Relaxed structures from a DFT study of F on P's site in In4AsP3 (P-43m)

They can include metastable forms and reference structures, such as a clean host or a free molecule. Learned potentials proposed many of the starting structures, and made any amorphous part.

A periodic cell (As12FIn48P35, charge +1, atomic moments summing to 0.5 μB), relaxed in r2SCAN+rVV10:
96
Lattice="5.9341 11.8683 5.9341 5.9341 5.9341 -11.8683 -5.9341 11.8683 -5.9341" pbc="T T T"
P 0.001 14.851 -14.839
P 3.006 17.822 -14.785
In 1.507 16.306 -13.382
In 4.434 13.355 -13.323
As -0.003 17.898 -11.957
As -0.001 11.896 -11.88
P 2.975 14.864 -11.861
P 3.018 20.742 -11.875
As 5.929 11.816 -11.782
As 5.974 6.07 -11.745
In 4.237 10.403 -10.371
In 1.486 13.42 -10.369
In 4.452 16.32 -10.362
In -1.513 16.365 -10.405
In 1.505 19.335 -10.373
In 4.436 22.253 -10.361
P -0.022 8.927 -8.902
F 5.013 8.91 -8.894
P -2.97 11.909 -8.893
P 2.915 11.92 -8.857
P -0.007 14.904 -8.927
P 5.951 14.854 -8.898
P 2.968 17.824 -8.929
P 5.936 20.78 -8.915
P 2.958 23.748 -8.916
In 7.585 10.28 -7.553
In -1.498 13.417 -7.457
In 1.533 16.315 -7.45
In 4.414 19.332 -7.457
In 7.43 22.251 -7.458
In 4.417 25.258 -7.453
In 4.219 7.43 -7.42
In 1.45 10.396 -7.43
In 4.465 13.378 -7.437
In 7.457 16.321 -7.443
In 1.507 22.247 -7.438
As 5.994 11.77 -6.054
P 2.97 2.998 -5.952
P 2.982 14.835 -5.952
As 5.908 17.81 -5.964
P 8.858 20.753 -5.952
As 0.003 5.945 -5.946
P -2.968 8.932 -5.919
P 2.917 8.967 -5.909
As -0.032 11.909 -5.92
P -2.928 14.91 -5.933
P 8.918 14.861 -5.941
As 0.062 17.853 -5.941
P 2.978 20.801 -5.939
In 7.45 13.343 -4.493
In 1.485 7.453 -4.414
In -1.497 10.365 -4.405
In 4.464 10.383 -4.442
In 1.521 13.387 -4.437
In -1.425 16.335 -4.444
In 4.422 16.304 -4.435
In 10.382 16.32 -4.429
In 7.381 19.318 -4.445
In 1.531 19.364 -4.399
In 4.422 22.267 -4.429
In -4.308 13.512 -4.31
P 0.008 2.993 -2.967
P -2.952 5.951 -2.959
P 2.967 5.969 -2.962
P 5.945 8.919 -2.975
P 2.987 11.88 -2.988
P 5.935 14.807 -3.021
P 0.032 14.853 -2.966
P -2.897 17.836 -3.004
P 2.979 17.823 -2.969
P 8.844 17.792 -3.016
P -0.002 8.898 -2.922
P 0.03 20.832 -2.928
In 1.503 4.452 -1.506
In 4.454 7.453 -1.501
In 1.55 10.36 -1.514
In -1.422 13.364 -1.481
In 4.439 13.381 -1.515
In 1.53 16.312 -1.502
In 7.409 16.274 -1.532
In -1.468 19.343 -1.49
In 4.421 19.327 -1.494
In 1.513 22.318 -1.44
P 2.991 8.904 0.007
As 0.07 11.867 0.021
As 5.941 11.889 0.004
P 2.988 14.848 -0.004
As 0.017 17.814 0.004
In 1.522 7.46 1.516
In 4.444 10.376 1.518
In 1.553 13.395 1.528
In 7.446 13.406 1.501
In 4.434 16.314 1.506
In 1.519 19.323 1.518
P 3.008 11.89 2.992
In 4.463 13.402 4.447

A periodic cell (As12FIn48P35, charge +2), relaxed in r2SCAN+rVV10:
96
Lattice="5.9341 11.8683 5.9341 5.9341 5.9341 -11.8683 -5.9341 11.8683 -5.9341" pbc="T T T"
P 2.97 11.862 -14.821
P 3.011 17.775 -14.789
In 1.489 16.273 -13.374
In 4.431 13.329 -13.333
As 0.003 17.888 -11.952
P 2.972 14.833 -11.871
As 5.946 11.786 -11.791
P 3.005 20.729 -11.85
In 4.293 10.362 -10.35
In 1.499 13.382 -10.38
In 7.425 13.402 -10.368
In -1.507 16.342 -10.419
In 4.422 16.307 -10.375
In 1.488 19.312 -10.345
In 4.465 22.247 -10.333
In 7.451 25.241 -10.349
P -2.975 11.879 -8.9
P 2.937 11.88 -8.864
P 0.008 14.878 -8.945
P 5.938 14.857 -8.912
P 2.963 17.805 -8.916
P 0.001 20.767 -8.889
P 5.946 20.758 -8.892
P 2.965 23.732 -8.903
P 5.934 26.688 -8.894
F 5.227 8.962 -8.847
In 4.291 7.461 -7.451
In -1.476 13.389 -7.502
In 4.421 13.419 -7.472
In 1.445 10.378 -7.433
In 1.511 16.305 -7.45
In 7.442 16.311 -7.442
In 4.411 19.317 -7.449
In 1.506 22.236 -7.434
In 7.434 22.24 -7.436
In 4.419 25.24 -7.435
In 7.69 10.608 -7.196
P -2.928 14.884 -5.966
As 5.904 17.79 -5.953
P 2.967 2.98 -5.946
P -2.977 8.905 -5.928
P 2.937 8.946 -5.93
As -0.036 11.882 -5.92
As 5.877 11.885 -5.928
P 2.963 14.834 -5.943
P 8.897 14.835 -5.94
As 0.009 17.813 -5.942
As 11.813 17.799 -5.939
P 8.879 20.728 -5.928
P 2.965 20.774 -5.936
As 5.928 23.734 -5.931
In -4.124 13.098 -4.707
In 1.504 7.425 -4.433
In -1.476 10.304 -4.421
In 4.42 10.342 -4.394
In 1.523 13.362 -4.444
In 7.45 13.386 -4.414
In -1.442 16.291 -4.425
In 4.414 16.296 -4.43
In 10.354 16.26 -4.402
In 1.518 19.314 -4.431
In 7.372 19.302 -4.44
In 4.411 22.236 -4.429
P 2.974 5.935 -2.973
P 2.971 11.868 -2.967
P 0.042 14.835 -2.974
P 5.931 14.84 -2.977
P -2.935 17.821 -3.01
P 2.967 17.807 -2.969
P 8.876 17.81 -3.014
P 0.001 20.778 -2.978
P 5.911 20.776 -2.964
P 0.013 8.861 -2.933
In 1.489 4.431 -1.545
In 4.422 7.439 -1.507
In 1.515 10.36 -1.51
In -1.439 13.388 -1.518
In 4.432 13.38 -1.508
In 1.527 16.305 -1.502
In 7.43 16.301 -1.507
In -1.473 19.334 -1.493
In 4.412 19.315 -1.507
In 1.508 22.226 -1.517
P 2.968 8.896 0
As 0.017 11.863 0.004
As 5.935 11.873 -0.002
P 2.974 14.836 -0.002
As 0.014 17.802 0.003
As 5.926 17.809 -0.006
In 4.425 10.372 1.499
In 1.519 13.383 1.504
In 7.446 13.384 1.493
In 4.418 16.307 1.499
P 5.935 14.844 2.945
P 2.971 11.87 2.968
In 4.422 13.407 4.388

A periodic cell (As6FIn24P17, charge +2), relaxed in r2SCAN+rVV10:
48
Lattice="-5.9341 -5.9341 5.9341 -5.9341 5.9341 5.9341 -5.9341 0 -11.8683" pbc="T T T"
In -7.819 1.198 -7.145
P -8.942 -2.941 -5.945
As -5.921 -0.012 -5.94
P -8.999 2.987 -5.872
In -10.356 -4.41 -4.467
In -7.424 -1.552 -4.426
In -10.455 1.485 -4.385
F -11.591 -2.7 -3.294
P -8.925 -0.033 -3.023
P -3.04 -0.03 -2.97
P -14.848 -0.092 -2.921
P -11.948 2.93 -2.932
P -5.989 2.942 -2.918
In -4.473 -1.56 -1.512
In -10.337 -1.504 -1.547
In -13.44 1.462 -1.477
In -7.491 1.455 -1.485
In -10.399 4.37 -1.523
P -8.97 -3.029 -0.046
As -11.93 -0.1 -0.045
As -5.97 -0.046 -0.001
P -8.956 2.92 -0.004
As -0.09 0.023 0.068
In -10.414 -4.408 1.546
In -7.489 -1.553 1.476
In -10.387 1.419 1.483
In -4.536 1.514 1.525
In -7.516 4.39 1.517
In -13.414 -1.522 1.561
P -6 -3.057 2.933
P -3.069 -0.052 2.927
P -8.943 -0.078 2.964
P -14.912 0.015 2.991
P -11.893 2.89 2.95
P -6.024 2.946 3.015
In -7.514 -4.473 4.414
In -4.531 -1.584 4.377
In -7.526 1.444 4.439
In -13.381 1.458 4.441
In -10.382 -1.545 4.472
In -4.529 4.424 4.461
As -5.948 -0.049 5.934
P -8.953 2.92 5.947
P -8.911 -3.033 5.991
As -11.912 -0.063 5.956
In -7.444 -1.524 7.426
In -10.378 1.424 7.441
In -7.495 4.364 7.452

A periodic cell (As6FIn24P17, charge +2), relaxed in r2SCAN+rVV10:
48
Lattice="-5.9341 -5.9341 5.9341 -5.9341 5.9341 5.9341 -5.9341 0 -11.8683" pbc="T T T"
In -7.706 1.275 -7.194
As -11.826 0.012 -5.955
As -5.844 0.029 -5.962
P -8.868 -2.911 -5.947
P -8.948 3.025 -5.91
As -11.88 -5.83 -5.85
In -10.229 -4.392 -4.42
In -7.371 -1.486 -4.448
In -10.391 1.531 -4.389
F -11.199 -2.949 -2.996
P -8.874 0.004 -3.028
P -2.968 0.013 -2.971
P -11.889 2.995 -2.965
P -5.954 2.965 -2.97
P -14.872 0.033 -2.917
In -10.234 -1.523 -1.546
In -4.419 -1.51 -1.529
In -13.354 1.519 -1.502
In -7.444 1.5 -1.503
In -10.327 4.409 -1.546
As -11.86 -0.078 -0.09
P -8.875 -2.997 -0.02
As -5.922 0.004 -0.016
P -8.903 2.961 -0.016
In -10.342 -4.379 1.535
In -13.353 -1.489 1.511
In -7.446 -1.48 1.472
In -1.51 -1.502 1.489
In -10.356 1.465 1.453
In -4.498 1.552 1.523
In -7.468 4.443 1.489
P -5.966 -2.963 2.939
P -3.011 0.004 2.922
P -11.838 2.949 2.927
P -14.799 0.021 2.988
P -8.907 -0.012 2.951
P -5.969 3.01 2.991
In -7.439 -4.421 4.405
In -10.384 -1.499 4.397
In -4.451 -1.546 4.386
In -13.309 1.51 4.429
In -7.47 1.512 4.404
In -4.497 4.479 4.463
P -8.935 -2.997 5.916
As -11.85 -0.011 5.942
P -8.897 2.974 5.928
In -7.698 -1.257 7.204
In -10.378 1.537 7.425

A periodic cell (As6FIn24P17, charge +1, net moment 1 μB), relaxed in HSE06:
48
Lattice="-5.9341 -5.9341 5.9341 -5.9341 5.9341 5.9341 -5.9341 0 -11.8683" pbc="T T T"
In -7.447 -1.481 -10.331
In -10.388 -1.529 -7.404
In -7.636 1.501 -7.408
In -10.45 4.501 -7.351
As -5.888 0.111 -6.04
P -8.832 -2.928 -5.944
P -8.962 3.017 -5.901
As -11.866 -5.799 -5.785
As -11.894 -0.076 -5.835
In -7.352 -1.441 -4.495
In -10.39 1.509 -4.402
In -10.216 -4.322 -4.33
F -12.751 -2.962 -2.95
P -8.839 0.026 -3.028
P -2.962 0.012 -2.955
P -11.864 2.99 -2.958
P -14.893 0.032 -2.883
In -10.184 -1.566 -1.585
In -4.417 -1.513 -1.515
In -13.331 1.499 -1.502
In -7.428 1.531 -1.506
In -10.327 4.442 -1.534
As -11.804 -0.095 -0.108
P -8.832 -2.993 0.006
As -5.945 -0.006 -0.01
P -8.899 2.978 -0.006
In -10.331 -4.403 1.509
In -13.327 -1.509 1.479
In -7.428 -1.489 1.529
In -10.345 1.469 1.46
In -4.507 1.52 1.535
In -7.445 4.429 1.528
P -11.835 2.976 2.91
P -11.848 -2.963 2.957
P -5.949 -2.966 2.998
P -14.757 -0.004 2.975
P -8.901 0.002 2.978
P -3.041 -0.008 2.963
P -5.966 2.981 3.042
In -10.371 -1.496 4.425
In -13.298 1.513 4.418
In -7.446 -4.422 4.458
In -7.456 1.476 4.49
P -8.962 -3.002 5.942
As -11.846 0 5.962
P -8.899 2.985 5.963
In -7.654 -1.48 7.454
In -10.37 1.536 7.465

A periodic cell (As6FIn24P17, charge -3, net moment 1 μB), relaxed in HSE06:
48
Lattice="-5.9341 -5.9341 5.9341 -5.9341 5.9341 5.9341 -5.9341 0 -11.8683" pbc="T T T"
In -7.349 -1.262 -10.3
F -5.924 0.549 -8.916
In -7.386 1.898 -7.737
In -10.349 -1.433 -7.375
P -8.818 -2.921 -5.964
As -6.014 0.223 -5.982
As -11.771 -5.713 -5.91
P -8.963 3.011 -5.931
As -11.975 -0.141 -5.759
In -7.413 -1.384 -4.477
In -10.391 1.509 -4.439
In -10.395 -4.034 -4.153
In -13.282 -1.977 -4.09
P -14.758 -0.014 -3.002
P -8.958 -0.021 -2.957
P -2.955 0.01 -2.98
P -11.857 3.038 -2.981
In -10.438 -1.981 -1.866
In -7.514 1.554 -1.567
In -10.437 4.674 -1.593
In -7.381 -4.406 -1.485
In -4.406 -1.519 -1.52
In -16.303 -1.383 -1.481
In -13.324 1.513 -1.519
As -11.738 -0.135 -0.202
As -5.973 0.029 -0.065
P -8.956 3.06 -0.071
P -8.857 -2.951 0.011
In -13.367 -1.432 1.413
In -10.373 1.49 1.392
In -10.346 -4.396 1.503
In -7.425 -1.478 1.505
In -4.469 1.532 1.459
In -7.443 4.414 1.493
P -11.888 -2.917 2.933
P -14.744 0.104 2.912
P -11.848 2.99 2.908
P -5.896 -2.915 2.974
P -8.892 0.058 2.954
P -3.04 0.108 2.996
P -5.936 2.991 3.002
In -7.435 -4.395 4.406
In -10.358 -1.481 4.403
In -7.408 1.488 4.519
P -8.924 -2.95 5.896
As -11.809 0.028 5.972
P -8.827 3.061 5.977
In -10.27 1.555 7.474

A periodic cell (As6FIn24P17, charge -1, net moment 1 μB), relaxed in HSE06:
48
Lattice="-5.9341 -5.9341 5.9341 -5.9341 5.9341 5.9341 -5.9341 0 -11.8683" pbc="T T T"
In -7.4 -1.412 -10.304
P -8.825 0.092 -8.796
In -10.284 -1.503 -7.413
In -7.314 1.75 -7.404
As -5.864 0.041 -5.966
P -8.812 -2.967 -5.938
As -11.851 -0.048 -5.87
P -8.944 2.997 -5.882
As -11.765 -5.713 -5.699
In -7.408 -1.442 -4.446
In -10.321 1.471 -4.35
In -10.254 -4.065 -4.08
F -13.08 -2.981 -3.355
P -5.976 2.922 -3.026
P -11.836 2.981 -2.96
P -8.963 -0.131 -2.903
P -2.911 -0.003 -2.917
P -14.895 0.072 -2.885
In -10.526 -2.104 -1.811
In -7.387 -4.435 -1.467
In -4.407 -1.528 -1.502
In -7.466 1.441 -1.53
In -13.274 1.485 -1.464
In -10.293 4.43 -1.519
In -16.352 -1.406 -1.363
As -11.724 -0.18 -0.173
P -8.856 -2.973 0.009
As -5.896 0.015 0.021
P -8.867 2.946 0.004
In -13.341 -1.451 1.449
In -10.382 1.451 1.433
In -10.281 -4.432 1.519
In -7.441 -1.479 1.503
In -7.419 4.413 1.53
In -4.401 1.518 1.584
P -11.842 2.956 2.938
P -5.936 -2.915 3.011
P -14.757 0.003 2.979
P -8.909 0.015 2.973
P -5.917 3 3.051
In -10.444 -1.519 4.34
In -7.381 -4.424 4.499
In -7.428 1.494 4.478
P -9.019 -2.985 5.844
As -11.816 -0.005 5.972
P -8.852 3.009 5.987
In -7.776 -1.352 7.279
In -10.368 1.579 7.482

A periodic cell (As6FIn24P17, charge +2), relaxed in DD-RSH-CAM:
48
Lattice="-5.9341 -5.9341 5.9341 -5.9341 5.9341 5.9341 -5.9341 0 -11.8683" pbc="T T T"
In -7.477 -1.519 -10.32
In -7.589 1.545 -7.457
P -8.838 -2.901 -5.965
As -5.915 0.118 -6.04
P -8.938 3.019 -5.921
As -11.892 -0.093 -5.819
In -10.038 -4.699 -4.72
In -7.346 -1.454 -4.47
In -10.383 1.519 -4.436
P -5.891 -2.919 -2.99
P -8.84 0.042 -3.033
P -2.966 0.013 -2.962
P -11.847 2.992 -2.98
F -12.685 -2.959 -2.941
P -14.879 0.009 -2.896
In -13.342 1.534 -1.557
In -7.361 -4.387 -1.527
In -4.403 -1.486 -1.486
In -7.416 1.551 -1.499
In -10.36 4.429 -1.506
In -10.031 -1.213 -1.232
P -8.847 -3.006 0.027
As -11.902 0.02 0.015
As -5.958 -0.006 -0.007
As -0.089 0.027 0.025
P -8.903 2.981 -0.002
In -10.359 -4.422 1.523
In -13.334 -1.557 1.533
In -10.33 1.523 1.526
In -4.497 1.508 1.519
In -7.451 4.424 1.531
In -7.411 -1.497 1.55
P -11.825 -2.96 2.988
P -5.92 -2.971 2.981
P -14.772 -0.013 3.008
P -8.892 -0.001 2.984
P -3.017 0.008 2.957
P -5.979 2.942 3.011
In -7.472 -4.379 4.409
In -4.465 -1.497 4.438
In -4.512 4.432 4.445
In -10.354 -1.477 4.451
In -7.446 1.459 4.499
P -8.943 -2.996 5.957
As -11.879 0.003 5.956
P -8.901 2.966 5.954
In -10.361 1.509 7.447
In -7.595 -1.531 7.498

A periodic cell (As6FIn24P17, charge +1, net moment 1 μB), relaxed in DD-RSH-CAM:
48
Lattice="-5.9341 -5.9341 5.9341 -5.9341 5.9341 5.9341 -5.9341 0 -11.8683" pbc="T T T"
In -7.45 -1.48 -10.327
In -10.388 -1.526 -7.399
In -7.624 1.532 -7.439
In -10.453 4.505 -7.344
As -5.89 0.128 -6.059
P -8.828 -2.927 -5.942
P -8.961 3.015 -5.905
As -11.867 -5.791 -5.776
As -11.9 -0.091 -5.819
In -7.344 -1.433 -4.502
In -10.388 1.506 -4.407
In -10.21 -4.322 -4.332
P -8.837 0.024 -3.032
P -2.962 0.012 -2.955
P -11.862 2.99 -2.96
F -12.806 -2.962 -2.946
P -14.892 0.027 -2.882
In -10.186 -1.572 -1.595
In -4.417 -1.513 -1.516
In -13.331 1.5 -1.506
In -7.43 1.532 -1.508
In -10.327 4.446 -1.538
As -11.801 -0.102 -0.118
P -8.833 -2.994 0.001
As -5.947 -0.007 -0.011
P -8.901 2.981 -0.007
In -10.332 -4.405 1.506
In -13.324 -1.512 1.477
In -7.431 -1.491 1.529
In -10.345 1.464 1.455
In -4.512 1.52 1.538
In -7.446 4.425 1.532
P -11.832 2.977 2.902
P -11.846 -2.962 2.958
P -5.947 -2.965 2.998
P -14.752 -0.002 2.972
P -8.901 0.002 2.98
P -3.041 -0.004 2.966
P -5.966 2.981 3.052
In -10.366 -1.497 4.43
In -13.293 1.517 4.415
In -7.447 -4.418 4.457
In -7.454 1.47 4.499
P -8.959 -3.004 5.95
As -11.847 -0.001 5.966
P -8.897 2.986 5.963
In -7.641 -1.512 7.488
In -10.365 1.536 7.467

A periodic cell (As6FIn24P17), relaxed in DD-RSH-CAM:
48
Lattice="-5.9341 -5.9341 5.9341 -5.9341 5.9341 5.9341 -5.9341 0 -11.8683" pbc="T T T"
In -7.402 -1.443 -10.333
In -10.364 -1.581 -7.361
In -7.68 1.508 -7.399
As -5.851 0.147 -6.082
P -8.805 -2.972 -5.904
P -8.98 3.015 -5.861
As -11.887 -0.101 -5.804
As -11.775 -5.683 -5.657
In -7.325 -1.411 -4.531
In -10.373 1.486 -4.35
In -10.259 -4.029 -4.032
P -8.828 -0.019 -3.003
P -2.943 0.014 -2.952
F -13.052 -2.949 -2.937
P -14.905 0.063 -2.863
P -11.865 2.988 -2.939
In -10.257 -1.884 -1.903
In -10.28 4.466 -1.576
In -4.407 -1.54 -1.545
In -13.294 1.469 -1.453
In -7.424 1.513 -1.526
In -16.383 -1.375 -1.342
As -11.691 -0.219 -0.245
P -8.821 -2.955 -0.033
As -5.914 -0.006 -0.02
P -8.882 2.981 -0.019
In -13.289 -1.465 1.428
In -10.349 1.414 1.385
In -10.284 -4.374 1.484
In -7.427 -1.489 1.507
In -7.428 4.422 1.532
In -4.493 1.525 1.555
P -11.854 -2.965 2.929
P -14.734 0.023 2.917
P -11.82 2.944 2.866
P -5.964 -2.961 3.012
P -8.888 0.011 2.968
P -3.057 -0.037 2.984
P -5.938 3.009 3.08
In -10.37 -1.505 4.394
In -13.289 1.496 4.424
In -7.41 -4.456 4.503
In -7.431 1.468 4.499
P -8.972 -3.006 5.925
As -11.812 -0.004 5.968
P -8.867 3.001 5.966
In -7.708 -1.474 7.465
In -10.361 1.568 7.478

A periodic cell (As6FIn24P17, charge -2), relaxed in DD-RSH-CAM:
48
Lattice="-5.9341 -5.9341 5.9341 -5.9341 5.9341 5.9341 -5.9341 0 -11.8683" pbc="T T T"
In -7.451 -1.49 -10.297
In -7.542 1.9 -7.843
In -10.374 -1.569 -7.352
In -10.457 4.517 -7.221
As -6.002 0.205 -6.217
P -8.818 -3.051 -5.946
P -8.997 2.884 -5.906
As -11.817 -5.73 -5.634
In -7.36 -1.423 -4.63
In -4.44 1.447 -4.498
In -10.468 1.331 -4.439
In -10.279 -4.018 -3.998
In -13.496 -1.829 -3.997
P -8.793 -0.025 -3.05
F -11.881 -0.748 -2.954
P -2.978 -0.032 -2.959
P -11.875 2.901 -2.962
P -5.921 2.918 -2.994
In -10.252 -1.808 -1.902
In -10.37 4.444 -1.557
In -4.435 -1.572 -1.515
In -13.281 1.33 -1.486
In -7.449 1.492 -1.524
As -11.708 -0.247 -0.085
P -8.874 -3.022 -0.022
As -5.973 -0.052 0.002
P -8.939 2.942 -0.009
In -13.378 -1.569 1.437
In -7.469 -1.572 1.528
In -10.401 1.405 1.471
In -4.476 1.45 1.543
In -7.451 4.362 1.538
P -14.789 -0.042 2.916
P -11.881 2.963 2.886
P -5.967 -3.016 3.015
P -8.909 -0.031 2.98
P -3.035 -0.042 3.031
P -5.936 2.962 3.069
In -10.353 -1.571 4.43
In -13.345 1.447 4.406
In -7.447 -4.49 4.518
In -7.413 1.402 4.487
P -8.943 -3.021 5.973
As -6.109 -0.255 6.043
As -11.85 -0.05 5.952
P -8.882 2.939 5.961
In -10.372 1.491 7.48
P -9.021 -0.027 8.997

A periodic cell (As6FIn24P17, charge -3, net moment 1 μB), relaxed in DD-RSH-CAM:
48
Lattice="-5.9341 -5.9341 5.9341 -5.9341 5.9341 5.9341 -5.9341 0 -11.8683" pbc="T T T"
In -7.345 -1.256 -10.293
F -5.924 0.549 -8.915
In -7.375 1.894 -7.739
In -10.348 -1.435 -7.369
P -8.823 -2.931 -5.958
As -6.018 0.225 -5.982
As -11.767 -5.711 -5.91
P -8.959 3.001 -5.936
As -11.981 -0.145 -5.754
In -7.419 -1.385 -4.476
In -10.39 1.507 -4.439
In -10.406 -4.038 -4.151
In -13.272 -1.982 -4.089
P -14.749 -0.021 -3.009
P -8.967 -0.027 -2.95
P -2.955 0.009 -2.98
P -11.857 3.035 -2.981
In -10.449 -1.986 -1.867
In -7.52 1.556 -1.569
In -10.441 4.68 -1.6
In -7.384 -4.405 -1.486
In -4.405 -1.522 -1.519
In -16.297 -1.384 -1.483
In -13.325 1.511 -1.519
As -11.732 -0.139 -0.207
As -5.974 0.031 -0.068
P -8.964 3.067 -0.078
P -8.862 -2.945 0.008
In -13.368 -1.435 1.408
In -10.374 1.492 1.389
In -10.345 -4.393 1.504
In -7.427 -1.477 1.506
In -4.466 1.533 1.46
In -7.444 4.411 1.492
P -11.89 -2.915 2.933
P -14.744 0.106 2.904
P -11.85 2.99 2.906
P -5.894 -2.913 2.973
P -8.892 0.063 2.954
P -3.04 0.111 3.004
P -5.934 2.991 3.004
In -7.435 -4.392 4.405
In -10.357 -1.479 4.402
In -7.407 1.49 4.522
P -8.919 -2.944 5.899
As -11.808 0.03 5.975
P -8.82 3.068 5.983
In -10.264 1.557 7.476

A periodic cell (As6FIn24P17, charge -1, net moment 1 μB), relaxed in DD-RSH-CAM:
48
Lattice="-5.9341 -5.9341 5.9341 -5.9341 5.9341 5.9341 -5.9341 0 -11.8683" pbc="T T T"
In -7.4 -1.413 -10.304
P -8.824 0.093 -8.794
In -10.282 -1.504 -7.412
In -7.311 1.763 -7.433
As -5.871 0.051 -5.98
P -8.813 -2.972 -5.933
As -11.85 -0.06 -5.861
P -8.939 2.989 -5.893
As -11.764 -5.707 -5.693
In -7.407 -1.44 -4.448
In -10.319 1.469 -4.353
In -10.257 -4.064 -4.076
F -13.104 -2.974 -3.349
P -5.98 2.92 -3.027
P -11.837 2.981 -2.965
P -8.964 -0.132 -2.901
P -2.912 -0.006 -2.918
P -14.892 0.067 -2.882
In -10.517 -2.08 -1.801
In -7.385 -4.432 -1.47
In -4.408 -1.528 -1.502
In -7.472 1.444 -1.53
In -13.274 1.488 -1.467
In -10.294 4.432 -1.523
In -16.353 -1.403 -1.358
As -11.723 -0.18 -0.175
P -8.859 -2.969 0.005
As -5.9 0.015 0.023
P -8.867 2.953 0.006
In -13.342 -1.457 1.446
In -10.382 1.452 1.429
In -10.285 -4.434 1.516
In -7.447 -1.48 1.508
In -7.413 4.41 1.533
In -4.402 1.515 1.584
P -11.841 2.956 2.933
P -5.936 -2.913 3.011
P -14.757 0.007 2.973
P -8.909 0.022 2.978
P -5.913 2.997 3.057
In -10.441 -1.521 4.338
In -7.381 -4.426 4.497
In -7.425 1.491 4.485
P -9.018 -2.989 5.843
As -11.812 -0.006 5.973
P -8.853 3.01 5.986
In -7.763 -1.382 7.303
In -10.363 1.578 7.484

A periodic cell (As6FIn24P17, charge +2), relaxed in HSE06:
48
Lattice="-5.9341 -5.9341 5.9341 -5.9341 5.9341 5.9341 -5.9341 0 -11.8683" pbc="T T T"
In -7.474 -1.523 -10.326
In -7.586 1.534 -7.441
P -8.85 -2.907 -5.963
As -5.922 0.107 -6.018
P -8.936 3.017 -5.915
As -11.882 -0.077 -5.842
In -10.066 -4.692 -4.707
In -7.364 -1.458 -4.464
In -10.387 1.517 -4.43
P -5.898 -2.926 -2.989
P -8.856 0.037 -3.022
P -2.966 0.012 -2.963
P -11.854 2.992 -2.971
F -12.568 -2.95 -2.941
P -14.87 0.013 -2.907
In -7.368 -4.387 -1.521
In -4.403 -1.49 -1.488
In -13.343 1.528 -1.544
In -7.421 1.538 -1.488
In -10.365 4.431 -1.493
In -10.068 -1.226 -1.239
P -8.859 -3.001 0.025
As -11.905 0.021 0.028
As -5.95 -0.009 -0.006
As -0.086 0.02 0.017
P -8.903 2.979 0.001
In -10.364 -4.422 1.53
In -13.348 -1.546 1.541
In -7.416 -1.493 1.54
In -10.328 1.52 1.53
In -4.493 1.51 1.51
In -7.449 4.426 1.528
P -3.009 0.012 2.95
P -11.842 -2.964 2.991
P -5.922 -2.969 2.973
P -14.787 -0.005 3.014
P -8.895 -0.007 2.985
P -5.965 2.952 3.007
In -7.465 -4.382 4.404
In -4.459 -1.493 4.428
In -4.492 4.441 4.445
In -10.36 -1.48 4.454
In -7.445 1.467 4.481
P -8.898 2.962 5.949
P -8.937 -2.996 5.951
As -11.879 0.001 5.951
In -10.366 1.507 7.436
In -7.585 -1.513 7.472

A periodic cell (As6FIn24P17, charge +1, atomic moments summing to 0.5 μB), relaxed in HSE06:
48
Lattice="-5.9341 -5.9341 5.9341 -5.9341 5.9341 5.9341 -5.9341 0 -11.8683" pbc="T T T"
In -7.445 -1.483 -10.335
In -10.386 -1.529 -7.409
In -7.637 1.498 -7.402
In -10.449 4.502 -7.349
As -5.884 0.112 -6.04
P -8.836 -2.926 -5.94
P -8.961 3.019 -5.899
As -11.866 -5.796 -5.784
As -11.888 -0.075 -5.835
In -7.353 -1.437 -4.497
In -10.389 1.512 -4.401
In -10.225 -4.311 -4.321
P -8.843 0.024 -3.028
P -2.961 0.012 -2.956
P -11.868 2.988 -2.955
F -12.752 -2.959 -2.946
P -14.893 0.032 -2.882
In -10.189 -1.577 -1.593
In -4.415 -1.515 -1.518
In -13.334 1.497 -1.496
In -7.427 1.525 -1.504
In -10.326 4.438 -1.533
As -11.803 -0.1 -0.11
P -8.833 -2.995 0.004
As -5.94 -0.008 -0.011
P -8.898 2.974 -0.006
In -10.331 -4.401 1.512
In -13.329 -1.503 1.481
In -7.428 -1.487 1.526
In -10.346 1.464 1.459
In -4.505 1.524 1.534
In -7.444 4.428 1.526
P -11.837 2.975 2.906
P -11.853 -2.962 2.958
P -5.949 -2.966 2.996
P -14.763 0 2.977
P -8.901 0 2.978
P -3.037 -0.007 2.962
P -5.965 2.982 3.043
In -10.371 -1.497 4.426
In -13.297 1.513 4.417
In -7.444 -4.422 4.457
In -7.455 1.473 4.489
P -8.958 -3.001 5.942
As -11.846 -0.001 5.96
P -8.897 2.982 5.962
In -7.655 -1.474 7.451
In -10.371 1.536 7.463

A periodic cell (As6FIn24P17), relaxed in HSE06:
48
Lattice="-5.9341 -5.9341 5.9341 -5.9341 5.9341 5.9341 -5.9341 0 -11.8683" pbc="T T T"
In -7.402 -1.444 -10.338
In -10.364 -1.577 -7.37
In -7.682 1.487 -7.372
As -5.849 0.132 -6.066
P -8.809 -2.969 -5.915
P -8.979 3.018 -5.86
As -11.887 -0.089 -5.819
As -11.777 -5.687 -5.662
In -7.332 -1.417 -4.532
In -10.372 1.486 -4.355
In -10.258 -4.021 -4.029
P -8.824 -0.013 -3.005
F -13.001 -2.947 -2.938
P -2.944 0.015 -2.949
P -14.908 0.067 -2.866
P -11.864 2.985 -2.944
In -10.255 -1.89 -1.911
In -10.282 4.461 -1.579
In -4.406 -1.538 -1.538
In -13.295 1.467 -1.453
In -7.42 1.509 -1.521
In -16.38 -1.377 -1.347
As -11.693 -0.215 -0.239
P -8.819 -2.959 -0.029
As -5.913 -0.005 -0.015
P -8.881 2.979 -0.021
In -13.288 -1.46 1.429
In -10.346 1.419 1.393
In -10.283 -4.375 1.489
In -7.424 -1.489 1.504
In -7.43 4.425 1.528
In -4.493 1.528 1.558
P -11.855 -2.967 2.928
P -14.734 0.021 2.923
P -11.82 2.948 2.873
P -5.966 -2.961 3.014
P -8.891 0.002 2.967
P -3.053 -0.035 2.982
P -5.943 3.009 3.077
In -10.377 -1.508 4.397
In -13.291 1.495 4.427
In -7.411 -4.456 4.506
In -7.441 1.467 4.495
P -8.974 -3.004 5.925
As -11.816 -0.005 5.965
P -8.872 2.997 5.972
In -7.716 -1.448 7.441
In -10.373 1.565 7.476
